Relaxed structures from a DFT study of gaseous BCl2(PH3); name: dichloro(phosphine)boron

They can include metastable forms and fragments. An ion may have rearranged or come apart. Learned potentials proposed many of the starting structures.

The neutral form of BCl2(PH3) (1 B, 2 Cl, 3 H and 1 P atoms, doublet), relaxed in ωB97X-D3(BJ):
7
pbc="F F F"
B -1.052 0.195 0.225
Cl -2.063 -1.202 0.641
Cl -1.498 1.859 0.647
P 0.711 -0.131 -0.221
H 1.798 -0.337 0.69
H 0.848 -1.292 -0.996
H 1.257 0.909 -0.987

The cation of BCl2(PH3) (1 B, 2 Cl, 3 H and 1 P atoms, charge +1, singlet), relaxed in ωB97X-D3(BJ):
7
pbc="F F F"
B -1.107 0.223 0.148
Cl -2.083 -1.144 0.419
Cl -1.576 1.857 0.144
P 0.808 -0.151 -0.139
H 1.441 -0.389 1.087
H 1.019 -1.297 -0.913
H 1.499 0.902 -0.747

The anion of BCl2(PH3) (1 B, 2 Cl, 3 H and 1 P atoms, charge -1, singlet), relaxed in ωB97X-D3(BJ):
7
pbc="F F F"
B -0.934 0.024 -0.331
Cl -1.512 1.214 -1.555
Cl -2.208 -1.114 0.245
P 0.797 -0.023 0.278
H 2.173 -0.053 0.772
H 0.498 -1.154 1.185
H 1.187 1.107 -0.595
